Relaxed crystal structures

LaPt3Si (P4mm), relaxed in r2SCAN:
{"group": "P4mm", "cell": {"a": 4.137, "c": 5.475}, "sites": [["La", "1b", 0.5, 0.5, 0.147], ["Pt", "2c", 0.5, 0, 0.6512], ["Pt", "1a", 0, 0, 0.007], ["Si", "1a", 0, 0, 0.4298]]}

Ac2Pt3Si (R-3m), relaxed in r2SCAN:
{"group": "R-3m", "cell": {"a": 5.768, "c": 13.056}, "sites": [["Ac", "6c", 0, 0, 0.3757], ["Pt", "9d", 0.5, 0, 0.5], ["Si", "3a", 0, 0, 0]]}

Ac2Pt3Si (P6/mmm), relaxed in r2SCAN:
{"group": "P6/mmm", "cell": {"a": 8.792, "c": 4.333}, "sites": [["Ac", "1a", 0, 0, 0], ["Ac", "3f", 0.5, 0, 0], ["Pt", "6m", 0.1773, 0.3546, 0.5], ["Si", "2d", "1/3", "2/3", 0.5]]}

Y2Pt3Si (P6/mmm), relaxed in r2SCAN:
{"group": "P6/mmm", "cell": {"a": 8.624, "c": 3.729}, "sites": [["Y", "1a", 0, 0, 0], ["Y", "3f", 0.5, 0, 0], ["Pt", "6m", 0.1767, 0.3534, 0.5], ["Si", "2d", "1/3", "2/3", 0.5]]}

Ac2Pt3Si (P6/mmm), relaxed in PBEsol:
{"group": "P6/mmm", "cell": {"a": 8.716, "c": 4.262}, "sites": [["Ac", "1a", 0, 0, 0], ["Ac", "3f", 0.5, 0, 0], ["Pt", "6m", 0.1765, 0.353, 0.5], ["Si", "2d", "1/3", "2/3", 0.5]]}

Ac3Pt5Si (P-62m), relaxed in r2SCAN:
{"group": "P-62m", "cell": {"a": 7.785, "c": 4.144}, "sites": [["Ac", "3f", 0.6466, 0, 0], ["Pt", "3g", 0.2948, 0, 0.5], ["Pt", "2d", "1/3", "2/3", 0.5], ["Si", "1b", 0, 0, 0.5]]}

La3Pt5Si (P-62m), relaxed in r2SCAN:
{"group": "P-62m", "cell": {"a": 7.711, "c": 3.929}, "sites": [["La", "3f", 0.6455, 0, 0], ["Pt", "3g", 0.2958, 0, 0.5], ["Pt", "2d", "1/3", "2/3", 0.5], ["Si", "1b", 0, 0, 0.5]]}

Ac3Pt4Si (P-6), relaxed in r2SCAN:
{"group": "P-6", "cell": {"a": 7.679, "c": 4.118}, "sites": [["Ac", "3j", 0.6622, -0.0183, 0], ["Pt", "3k", 0.3597, 0.0373, 0.5], ["Pt", "1d", "1/3", "2/3", 0.5], ["Si", "1f", "2/3", "1/3", 0.5]]}
